Relaxed structures from a DFT study of a regular O atom near the interface of amorphous Al2O3 on amorphous InGaZnO4

They can include metastable forms and reference structures, such as a clean host or a free molecule. Learned potentials proposed many of the starting structures, and made any amorphous part.

A reaction's end (Al52Ga20HIn20O158Zn20, charge +1), relaxed in r2SCAN:
271
Lattice="11 0 0 0 11 0 0 0 25.6374" pbc="T T T"
O 7.585 9.483 0.223
O 0.289 9.918 0.241
Ga 8.306 3.755 0.319
In 2.584 3.951 0.498
Zn 6.969 0.256 0.7
Zn 3.566 0.541 0.689
O 5.71 7.184 0.653
Ga 5.702 5.3 1.077
O 8.974 5.333 1.097
In 3.585 7.514 1.085
O 1.4 7.722 1.142
In 9.421 9.093 1.052
O 5.864 3.234 1.175
In 10.956 6.147 1.179
O 3.848 5.385 1.327
O 3.099 2.206 1.646
O 9.096 2.665 1.611
Zn -0.001 2.897 1.647
O 3.346 9.816 1.603
O 0.417 0.972 1.746
Zn 1.469 9.648 1.847
O 0.936 4.478 2.187
O 5.823 0.292 2.358
O 8.784 10.617 2.45
O 9.639 7.552 2.538
Ga 5.788 2.126 2.574
O 6.395 5.564 2.867
Zn 8.444 5.824 2.95
Ga 10.357 0.315 3.082
O 4.295 7.704 3.095
Ga 2.839 2.034 3.44
Zn 8.846 2.893 3.505
O 0.388 9.739 3.494
In 4.266 9.888 3.497
O 1.036 6.722 3.718
O 7.153 2.106 3.821
O 4.589 2.699 3.892
Zn 4.973 4.711 3.962
Ga 1.331 4.88 3.978
Ga 10.724 7.994 3.977
In 7.364 10.933 4.121
O 2.908 0.376 4.177
O 9.351 4.563 4.261
Zn 2.859 7.13 4.263
In 6.027 7.332 4.292
O 1.627 3.015 4.362
O 10.095 1.479 4.484
O 6.015 9.4 4.48
O 3.196 5.202 4.575
O 7.925 6.912 4.993
Zn 1.584 10.209 5.028
O 2.936 8.846 5.119
Ga 5.717 2.446 5.495
O 6.16 4.257 5.527
O 8.752 10.072 5.466
Zn 0.114 2.957 5.647
O 10.646 8.146 5.78
O 6.597 0.922 5.942
O 0.838 4.91 5.908
In 8.259 5.006 5.953
O 5.056 6.84 6.13
In 2.784 4.063 6.389
In 9.744 0.556 6.473
O 4.146 2.353 6.591
In 8.648 8.252 6.576
Zn 0.27 6.541 6.726
O 0.802 10.767 6.72
In 3.859 8.305 6.917
O 9.717 2.636 7.031
Zn 2.739 0.944 7.062
O 1.491 2.52 7.158
O 4.131 10.414 7.291
Zn 5.632 5.398 7.365
O 9.385 6.32 7.381
O 1.726 7.69 7.597
In 6.33 10.839 7.651
O 7.411 4.443 7.788
O 7.017 8.835 7.774
Ga 0.79 9.299 7.863
O 8.41 0.434 8.142
O 3.984 4.526 8.052
In 8.064 2.57 8.502
Ga 4.388 2.72 8.554
O 10.095 9.086 8.612
O 6.056 1.888 8.651
In 0.221 3.046 8.758
Zn 8.52 5.532 9.008
O 4.167 8.339 9.029
O 3.302 1.175 9.108
Ga 3.847 10.239 9.194
O 5.913 6.115 9.274
O 1.929 9.774 9.325
O 10.902 1.161 9.609
O 9.423 3.831 9.63
Zn 2.239 7.622 9.558
In 6.269 8.161 9.608
O 5.666 10.39 9.814
O 1.66 3.895 9.971
In 9.324 10.927 9.977
Zn 1.613 0.523 10.088
Ga 9.967 7.93 10.102
O 8.295 7.109 10.179
Ga 4.657 5.276 10.311
O 0.46 6.944 10.339
O 4.504 3.407 10.388
Zn 6.096 1.281 10.54
O 8.052 1.522 10.607
O 3.174 6.415 10.742
Ga 2.831 2.998 11.166
O 9.736 9.373 11.305
In 1.182 5.351 11.528
O 2.154 1.381 11.691
In 9.202 2.893 11.667
O 3.386 9.337 11.823
Zn 7.466 6.359 11.86
O 5.396 5.92 12.004
Ga 4.213 7.503 11.956
O 5.907 8.463 11.967
O 5.273 1.165 12.245
O 10.944 3.704 12.244
O 8.02 4.566 12.267
Zn 5.039 10.284 12.329
O 2.749 4.233 12.496
O 10.081 1.118 12.842
Ga 0.931 1.243 13.045
Ga 9.795 8.873 13.085
O 8.292 7.7 13.213
Ga 2.293 9.117 13.314
Zn 4.18 4.989 13.428
O 0.56 8.264 13.394
O 3.28 7.321 13.514
O 0.663 5.629 13.608
Ga 5.898 1.979 13.714
Al 7.353 4.199 13.815
Ga 6.693 8.424 13.781
O 7.777 2.366 13.9
O 5.639 3.788 13.873
O 1.508 10.733 13.921
Al 0.223 4.001 14.001
O 6.291 10.188 14.077
O 1.103 2.52 14.306
H 9.004 3.169 14.463
Al 0.682 6.981 14.633
O 9.49 9.838 14.601
In 9.331 0.911 14.822
O 9.573 3.889 14.816
O 7.387 5.543 14.983
O 3.127 9.232 15.088
O 5.736 7.605 15.239
Al 3.649 7.514 15.337
O 5.335 1.429 15.405
O 4.115 5.696 15.369
O 10.215 7.186 15.569
Al 1.957 10.424 15.661
Al 6.192 10.9 15.691
O 1.98 6.783 15.763
O 3.087 3.403 15.866
Al 5.793 5.715 15.888
Al 8.64 6.443 15.968
Al 1.435 2.51 16.075
O 0.695 4.261 16.081
Al 2.458 5.053 16.118
Al 9.852 8.906 16.085
O 7.843 0.266 16.235
O 2.261 0.985 16.321
O 8.198 8.186 16.342
O 10.54 1.873 16.382
Al 4.601 2.746 16.434
O 0.476 9.64 16.379
Al 9.873 3.564 16.696
O 5.773 4.078 16.745
O 5.54 9.732 16.812
Al 6.536 8.209 16.948
O 8.926 5.117 17.125
O 8.113 2.775 17.211
O 3.97 7.652 17.304
O 6.646 6.376 17.375
Al 7.311 4.281 17.603
O 2.737 10.143 17.699
Al 7.92 1.133 17.785
O 4.302 1.924 17.949
O 2.541 5.206 17.884
Al 4.201 9.296 17.869
O 1.533 2.567 18.073
Al 0.995 9.569 18.098
Al 2.642 1.037 18.163
Al 2.751 6.871 18.362
O 10.318 3.49 18.508
O 6.501 0.524 18.645
O 1.381 7.932 18.576
O 10.19 9.074 18.555
Al 10.908 1.782 18.718
Al 1.18 4.298 18.667
O 6.783 8.491 18.717
O 0.886 0.196 18.847
O 9.352 0.799 18.757
O 0.118 5.722 18.882
Al 7.223 6.77 19.147
Al 9.464 5.025 19.249
O 7.499 4.709 19.313
O 8.957 6.807 19.337
Al 10.706 7.415 19.284
Al 5.13 1.495 19.488
O 4.574 9.325 19.641
Al 9.495 10.284 19.667
Al 6.401 9.952 19.804
O 3.346 0.864 19.903
O 3.477 6.733 19.969
O 5.968 6.365 20.34
O 1.89 4.238 20.365
O 0.465 1.909 20.481
O 6.008 2.785 20.459
O 8.009 10.179 20.524
Al 1 0.183 20.741
Al 6.168 4.604 20.793
Al 4.87 7.744 20.762
O 5.583 0.334 20.884
O 2.078 9.737 20.852
O 9.795 4.685 20.965
O 0.124 7.453 21.01
Al 3.773 10.443 20.97
Al 2.97 5.467 21.081
O 10.464 10.359 21.092
Al 1.32 2.996 21.507
O 6.233 8.757 21.458
O 4.397 4.556 21.637
Al 6.615 1.643 21.832
Al 0.08 5.77 21.843
Al 1.677 8.163 21.786
O 3.639 8.259 22.014
O 1.852 6.281 22.178
Al 7.607 9.608 22.151
O 8.28 2.332 22.261
O 7.202 4.85 22.301
Al 8.88 4.185 22.409
O 1.024 0.456 22.548
O 2.714 2.446 22.512
O 0.472 3.986 22.661
O 3.886 10.927 22.774
Al 4.162 3.362 22.928
Al 10.622 10.235 22.887
O 6.997 0.093 23.016
O 9.078 9.073 23.002
O 5.627 2.39 23.135
O 9.798 5.933 23.105
Al 2.491 0.848 23.324
O 0.779 8.848 23.283
O 5.037 6.435 23.584
Al 4.16 7.907 23.644
Al 6.591 5.758 23.709
Al 9.292 7.458 23.776
Al 5.365 10.827 23.763
Al 8.722 1.721 23.884
O 10.017 0.532 24.194
O 9.328 3.54 24.211
O 7.59 7.164 24.197
O 5.375 9.119 24.257
Al 0.111 3.946 24.351
O 4.076 3.479 24.693
O 2.842 8.045 24.774
O 2.163 0.537 24.983
Al 5.73 2.645 25.028
Al 1.058 8.393 25.023
O 6.707 4.606 25.094
O 5.213 0.812 25.245
O 7.518 1.952 25.19
O 1.006 5.162 25.228
O 10.279 7.665 25.24
Al 6.573 8.221 25.209
O 0.601 2.584 25.354
Al 0.457 0.75 25.512

A reaction's end (Al52Ga20HIn20O158Zn20, charge +1), relaxed in r2SCAN:
271
Lattice="11 0 0 0 11 0 0 0 25.6374" pbc="T T T"
O 7.588 9.484 0.224
O 0.292 9.919 0.239
Ga 8.308 3.757 0.324
In 2.586 3.955 0.504
Zn 6.976 0.258 0.708
Zn 3.577 0.546 0.703
O 5.712 7.184 0.653
Ga 5.704 5.301 1.081
O 8.977 5.336 1.095
In 3.589 7.517 1.088
O 1.403 7.724 1.142
In 9.424 9.095 1.056
O 5.873 3.236 1.18
In 10.959 6.149 1.182
O 3.851 5.388 1.33
O 9.101 2.669 1.614
O 3.352 9.817 1.608
O 0.419 0.974 1.748
O 3.104 2.212 1.653
Zn 0.004 2.899 1.652
Zn 1.474 9.65 1.846
O 0.942 4.481 2.186
O 5.826 0.299 2.36
O 9.646 7.552 2.54
O 8.786 10.619 2.451
Ga 5.798 2.131 2.582
O 6.402 5.567 2.868
Zn 8.45 5.825 2.95
Ga 10.36 0.316 3.084
O 4.304 7.705 3.097
Ga 2.848 2.041 3.448
Zn 8.857 2.895 3.512
O 0.393 9.74 3.492
In 4.272 9.89 3.503
O 1.046 6.725 3.717
O 7.164 2.109 3.827
O 4.598 2.705 3.898
Zn 4.982 4.717 3.969
Ga 1.338 4.882 3.981
Ga 10.732 7.994 3.979
In 7.371 10.939 4.131
O 2.919 0.383 4.185
O 9.361 4.571 4.258
Zn 2.87 7.131 4.27
In 6.04 7.337 4.293
O 1.625 3.017 4.358
O 10.1 1.481 4.485
O 6.025 9.403 4.479
O 3.203 5.202 4.582
O 7.934 6.918 5.004
Zn 1.591 10.211 5.024
O 2.945 8.85 5.119
Ga 5.722 2.454 5.505
O 6.171 4.264 5.53
O 8.76 10.08 5.474
Zn 0.128 2.959 5.655
O 10.656 8.151 5.781
O 6.596 0.927 5.95
O 0.849 4.918 5.912
In 8.279 5.01 5.957
O 5.054 6.842 6.122
In 2.794 4.084 6.409
In 9.755 0.566 6.48
O 4.151 2.375 6.6
In 8.66 8.261 6.591
Zn 0.28 6.548 6.731
O 0.813 10.777 6.714
In 3.871 8.31 6.921
O 9.724 2.648 7.028
Zn 2.75 0.953 7.054
O 1.502 2.537 7.165
O 4.144 10.416 7.286
Zn 5.65 5.404 7.353
O 9.397 6.324 7.388
O 1.738 7.695 7.591
In 6.341 10.845 7.663
O 7.423 4.444 7.787
O 7.026 8.839 7.79
Ga 0.795 9.303 7.849
O 8.42 0.44 8.145
O 4.001 4.54 8.079
In 8.072 2.574 8.507
Ga 4.39 2.721 8.571
O 10.094 9.078 8.583
O 6.061 1.899 8.662
In 0.235 3.066 8.766
Zn 8.52 5.535 9.01
O 4.174 8.346 9.036
O 3.307 1.175 9.091
O 5.918 6.13 9.25
Ga 3.856 10.245 9.188
O 1.932 9.78 9.312
O 10.915 1.163 9.573
O 9.436 3.838 9.631
Zn 2.238 7.652 9.56
In 6.281 8.167 9.631
O 5.669 10.405 9.815
O 1.691 3.916 9.968
In 9.335 10.948 9.988
Zn 1.625 0.538 10.066
Ga 9.957 7.924 10.075
Ga 4.637 5.285 10.249
O 8.294 7.091 10.195
O 0.463 6.96 10.333
O 4.494 3.417 10.406
Zn 6.101 1.285 10.556
O 8.054 1.536 10.597
O 3.162 6.415 10.731
Ga 2.824 3.016 11.198
O 9.747 9.371 11.273
In 1.198 5.378 11.518
O 2.182 1.372 11.677
In 9.231 2.889 11.664
O 3.361 9.335 11.822
Zn 7.465 6.287 11.889
Ga 4.209 7.501 11.942
O 5.882 8.479 11.948
O 5.398 5.918 11.963
O 5.241 1.199 12.249
O 0.024 3.659 12.185
O 8.086 4.538 12.327
Zn 4.991 10.311 12.344
O 2.75 4.247 12.55
O 10.101 1.099 12.75
Ga 0.937 1.193 13.005
Ga 9.777 8.87 13.047
O 8.274 7.711 13.175
Ga 2.276 9.079 13.317
Zn 4.293 4.932 13.381
O 0.526 8.25 13.426
O 3.272 7.319 13.497
O 0.543 5.633 13.587
Ga 5.91 2.017 13.703
Ga 6.68 8.43 13.746
O 7.778 2.253 13.864
Al 0.298 3.947 13.929
Al 7.608 4.086 13.947
O 1.501 10.702 13.911
O 5.793 3.838 13.957
O 6.247 10.183 14.064
O 1.133 2.468 14.269
O 9.47 9.881 14.53
In 9.263 0.975 14.728
O 9.521 4.031 14.693
H 9.586 4.999 14.654
Al 0.616 6.958 14.658
O 7.469 5.55 15.019
O 3.094 9.202 15.105
O 5.743 7.596 15.221
O 4.126 5.681 15.349
Al 3.637 7.487 15.316
O 5.324 1.447 15.393
O 10.138 7.176 15.602
O 1.963 6.747 15.73
Al 1.925 10.404 15.655
Al 6.173 10.913 15.671
Al 5.827 5.679 15.813
O 3.083 3.38 15.858
Al 1.417 2.487 16.045
O 0.688 4.238 16.014
Al 9.817 8.95 16
Al 2.468 5.031 16.091
O 7.827 0.259 16.212
O 10.492 1.911 16.248
Al 8.531 6.523 16.171
O 2.225 0.963 16.323
Al 4.603 2.747 16.438
O 8.173 8.304 16.367
O 0.431 9.643 16.384
Al 9.864 3.55 16.681
O 5.761 4.097 16.779
O 5.498 9.754 16.8
Al 6.495 8.246 16.927
O 8.106 2.763 17.185
O 8.948 5.09 17.159
O 6.757 6.401 17.309
O 3.977 7.637 17.296
Al 7.311 4.255 17.614
O 2.705 10.131 17.705
Al 7.922 1.114 17.759
O 4.288 1.915 17.945
O 2.529 5.191 17.861
Al 4.172 9.291 17.863
O 1.508 2.556 18.061
Al 0.964 9.563 18.108
Al 2.623 1.025 18.16
Al 2.748 6.856 18.347
O 10.314 3.471 18.498
O 1.378 7.915 18.55
O 6.503 0.525 18.641
O 10.212 9.079 18.632
O 9.355 0.804 18.747
Al 1.188 4.286 18.672
O 6.74 8.483 18.708
Al 10.909 1.786 18.778
O 0.877 0.2 18.866
O 0.126 5.707 18.897
Al 7.22 6.779 19.142
Al 9.465 5.016 19.234
O 7.489 4.709 19.312
O 8.957 6.805 19.294
Al 10.714 7.411 19.287
Al 5.123 1.492 19.484
O 4.556 9.327 19.637
Al 9.495 10.299 19.688
Al 6.388 9.954 19.797
O 3.332 0.863 19.905
O 3.471 6.724 19.956
O 5.959 6.362 20.321
O 1.908 4.223 20.362
O 0.468 1.913 20.512
O 6.002 2.783 20.456
O 7.998 10.172 20.516
Al 4.862 7.745 20.749
Al 1.002 0.18 20.762
Al 6.162 4.603 20.791
O 5.574 0.332 20.877
O 2.069 9.729 20.857
O 9.785 4.687 20.958
O 0.117 7.45 21.013
Al 3.765 10.442 20.97
Al 2.971 5.466 21.079
O 10.447 10.396 21.121
O 6.226 8.751 21.448
Al 1.335 3.001 21.523
O 4.398 4.559 21.64
Al 6.61 1.641 21.831
Al 0.072 5.769 21.841
Al 1.672 8.158 21.792
O 3.636 8.248 22.011
Al 7.601 9.604 22.147
O 1.848 6.275 22.172
O 8.276 2.333 22.26
O 7.197 4.854 22.297
Al 8.874 4.187 22.407
O 2.721 2.449 22.527
O 1.037 0.45 22.566
O 0.471 3.993 22.66
O 3.888 10.922 22.775
Al 4.168 3.37 22.937
Al 10.619 10.24 22.905
O 6.99 0.091 23.008
O 9.071 9.073 23.004
O 5.629 2.393 23.137
O 9.791 5.934 23.102
Al 2.502 0.849 23.339
O 0.773 8.843 23.286
O 5.034 6.429 23.585
Al 4.162 7.903 23.643
Al 6.591 5.758 23.712
Al 9.291 7.459 23.779
Al 5.366 10.823 23.767
Al 8.726 1.728 23.886
O 10.017 0.537 24.2
O 9.329 3.542 24.209
O 7.589 7.163 24.198
O 5.379 9.114 24.254
Al 0.112 3.949 24.352
O 4.082 3.483 24.7
O 2.845 8.046 24.773
O 2.172 0.541 24.997
Al 5.735 2.645 25.033
Al 1.06 8.391 25.025
O 6.71 4.605 25.094
O 5.217 0.812 25.246
O 7.522 1.952 25.191
O 1.008 5.166 25.227
O 10.279 7.665 25.242
Al 6.577 8.222 25.212
O 0.604 2.587 25.354
Al 0.463 0.753 25.518

A reaction's end (Al52Ga20HIn20O158Zn20, charge +1), relaxed in HSE06:
271
Lattice="11 0 0 0 11 0 0 0 25.6374" pbc="T T T"
O 7.585 9.467 0.219
O 0.269 9.908 0.225
Ga 8.308 3.755 0.31
In 2.595 3.958 0.494
O 5.697 7.19 0.625
Zn 6.938 0.233 0.676
Zn 3.562 0.552 0.686
In 9.414 9.077 1.048
Ga 5.695 5.311 1.065
O 8.988 5.33 1.073
In 3.584 7.523 1.067
O 1.399 7.713 1.117
O 5.862 3.233 1.172
In 10.961 6.136 1.155
O 3.844 5.401 1.294
O 3.076 2.219 1.642
O 9.094 2.685 1.613
Zn 0.004 2.889 1.623
O 3.344 9.816 1.594
O 0.399 0.957 1.727
Zn 1.465 9.65 1.819
O 0.929 4.48 2.183
O 5.818 0.3 2.333
O 9.659 7.539 2.517
O 8.796 10.58 2.468
Ga 5.812 2.122 2.569
O 6.387 5.581 2.851
Zn 8.444 5.809 2.922
Ga 10.362 0.3 3.076
O 4.3 7.709 3.072
Ga 2.855 2.035 3.439
Zn 8.857 2.874 3.515
O 0.403 9.731 3.48
In 4.268 9.888 3.475
O 1.065 6.72 3.709
O 7.165 2.075 3.82
O 4.608 2.687 3.882
Ga 10.748 7.982 3.947
Zn 4.995 4.697 3.967
Ga 1.357 4.879 3.968
In 7.373 10.926 4.124
O 2.918 0.37 4.153
O 9.311 4.566 4.257
Zn 2.884 7.125 4.257
In 6.02 7.346 4.279
O 1.642 3.017 4.356
O 6.023 9.403 4.42
O 10.115 1.466 4.477
O 3.215 5.192 4.575
O 7.898 6.925 4.998
Zn 1.6 10.195 5.017
O 2.961 8.843 5.113
Ga 5.717 2.436 5.498
O 6.171 4.242 5.523
O 8.741 10.09 5.489
Zn 0.141 2.962 5.661
O 10.629 8.137 5.74
O 6.586 0.91 5.942
O 0.863 4.92 5.894
In 8.246 5.032 5.939
O 5.058 6.858 6.116
In 2.798 4.069 6.39
In 9.764 0.555 6.47
O 4.157 2.366 6.592
In 8.649 8.253 6.552
Zn 0.278 6.557 6.704
O 0.813 10.762 6.709
In 3.867 8.315 6.912
O 9.751 2.613 7.038
Zn 2.768 0.962 7.066
O 1.513 2.544 7.172
O 4.163 10.413 7.271
Zn 5.637 5.408 7.359
O 9.389 6.335 7.358
O 1.732 7.715 7.593
In 6.372 10.843 7.658
O 7.437 4.446 7.771
O 7.059 8.843 7.793
Ga 0.814 9.325 7.883
O 3.998 4.524 8.037
O 8.437 0.449 8.143
In 8.087 2.577 8.494
Ga 4.411 2.732 8.567
O 10.127 9.1 8.627
O 6.083 1.912 8.669
In 0.247 3.037 8.774
Zn 8.554 5.533 8.986
O 4.19 8.35 9.012
O 3.335 1.178 9.092
Ga 3.885 10.249 9.158
O 5.913 6.131 9.263
O 1.973 9.791 9.32
O 10.952 1.148 9.595
O 9.445 3.819 9.618
Zn 2.254 7.646 9.556
In 6.283 8.161 9.608
O 5.694 10.395 9.782
O 1.669 3.922 9.978
In 9.365 10.943 9.968
Zn 1.667 0.536 10.099
Ga 9.968 7.934 10.102
O 8.314 7.081 10.194
Ga 4.663 5.302 10.305
O 4.481 3.443 10.393
O 0.474 6.971 10.363
Zn 6.148 1.25 10.554
O 8.098 1.52 10.599
O 3.187 6.441 10.745
Ga 2.821 3.039 11.191
O 9.738 9.382 11.291
In 1.198 5.385 11.529
O 2.186 1.403 11.702
In 9.238 2.891 11.666
Zn 7.491 6.287 11.896
O 3.359 9.342 11.874
O 5.41 5.933 11.991
Ga 4.211 7.52 11.97
O 5.877 8.489 11.956
O 0.008 3.692 12.19
O 5.289 1.196 12.252
O 8.084 4.523 12.338
Zn 4.979 10.321 12.393
O 2.761 4.276 12.53
O 10.121 1.143 12.802
Ga 0.957 1.21 13.044
Ga 9.771 8.879 13.064
O 8.268 7.724 13.184
Zn 4.29 4.943 13.404
Ga 2.269 9.078 13.354
O 3.278 7.321 13.523
O 0.519 8.256 13.456
O 0.564 5.636 13.608
Ga 5.918 2.023 13.718
Ga 6.671 8.431 13.754
O 7.778 2.26 13.895
Al 0.284 3.956 13.928
O 1.507 10.711 13.939
O 5.795 3.842 13.969
Al 7.61 4.086 13.959
O 6.236 10.177 14.09
O 1.155 2.507 14.283
O 9.467 9.891 14.546
In 9.259 0.985 14.749
O 9.532 4.046 14.706
H 9.59 5.011 14.684
Al 0.614 6.958 14.68
O 7.473 5.545 15.035
O 3.08 9.194 15.13
O 5.751 7.59 15.232
Al 3.63 7.482 15.339
O 5.318 1.449 15.4
O 4.125 5.681 15.372
O 10.128 7.174 15.609
Al 1.921 10.403 15.685
Al 6.169 10.918 15.689
Al 5.829 5.674 15.823
O 1.958 6.741 15.752
O 3.082 3.386 15.882
Al 9.814 8.945 16.003
Al 1.413 2.498 16.063
O 0.684 4.242 16.065
Al 2.463 5.031 16.117
O 7.82 0.272 16.222
O 10.491 1.92 16.247
Al 8.522 6.524 16.19
O 2.214 0.97 16.337
O 8.174 8.304 16.386
O 0.423 9.637 16.399
Al 4.601 2.748 16.451
Al 9.875 3.556 16.696
O 5.766 4.093 16.788
O 5.497 9.751 16.809
Al 6.49 8.242 16.933
O 8.114 2.768 17.204
O 8.951 5.09 17.172
O 6.762 6.396 17.313
O 3.971 7.638 17.305
Al 7.315 4.259 17.619
O 2.696 10.131 17.702
Al 7.921 1.12 17.769
O 2.526 5.195 17.881
Al 4.165 9.292 17.864
O 4.285 1.911 17.952
O 1.504 2.554 18.075
Al 0.958 9.56 18.12
Al 2.619 1.027 18.168
Al 2.743 6.859 18.356
O 10.318 3.473 18.512
O 6.502 0.527 18.645
O 1.375 7.916 18.564
O 10.212 9.076 18.644
O 9.358 0.805 18.747
Al 1.176 4.288 18.672
O 6.72 8.47 18.713
Al 10.91 1.787 18.787
O 0.873 0.198 18.873
O 0.119 5.71 18.905
Al 7.215 6.771 19.148
Al 9.46 5.021 19.236
O 7.482 4.715 19.316
O 8.951 6.805 19.294
Al 10.708 7.41 19.295
Al 5.12 1.484 19.486
O 4.548 9.33 19.635
Al 9.495 10.301 19.686
Al 6.381 9.95 19.798
O 3.334 0.854 19.902
O 3.475 6.723 19.959
O 5.958 6.36 20.331
O 1.9 4.226 20.362
O 0.47 1.909 20.516
O 5.993 2.784 20.456
O 7.995 10.165 20.504
Al 4.862 7.746 20.746
Al 0.992 0.177 20.765
Al 6.154 4.601 20.796
O 5.574 0.332 20.878
O 2.058 9.728 20.857
O 9.776 4.688 20.958
O 0.109 7.446 21.018
Al 3.755 10.432 20.965
Al 2.967 5.467 21.077
O 10.437 10.4 21.123
O 6.221 8.761 21.438
Al 1.333 3.003 21.519
O 4.388 4.554 21.642
Al 6.607 1.646 21.824
Al 0.068 5.765 21.835
Al 1.662 8.155 21.788
O 3.631 8.257 22
Al 7.597 9.609 22.136
O 1.843 6.278 22.163
O 8.267 2.339 22.253
O 7.189 4.851 22.3
Al 8.868 4.193 22.406
O 2.709 2.445 22.528
O 1.026 0.442 22.565
O 0.467 3.995 22.651
O 3.877 10.925 22.764
Al 4.163 3.358 22.93
Al 10.608 10.235 22.901
O 6.994 0.096 22.997
O 9.061 9.069 22.993
O 5.62 2.38 23.131
O 9.786 5.93 23.094
Al 2.489 0.842 23.332
O 0.761 8.839 23.278
O 5.039 6.451 23.568
Al 4.16 7.919 23.631
Al 6.583 5.76 23.708
Al 5.362 10.838 23.739
Al 9.288 7.456 23.766
Al 8.713 1.727 23.873
O 9.999 0.53 24.184
O 9.323 3.54 24.197
O 7.588 7.161 24.185
O 5.38 9.13 24.234
Al 0.107 3.931 24.339
O 4.08 3.479 24.69
O 2.842 8.053 24.76
O 2.155 0.53 24.985
Al 5.731 2.645 25.027
Al 1.051 8.389 25.014
O 6.702 4.613 25.095
O 5.208 0.811 25.227
O 7.515 1.957 25.18
O 1.01 5.13 25.225
O 10.274 7.658 25.228
Al 6.569 8.221 25.187
O 0.581 2.565 25.333
Al 0.444 0.741 25.5
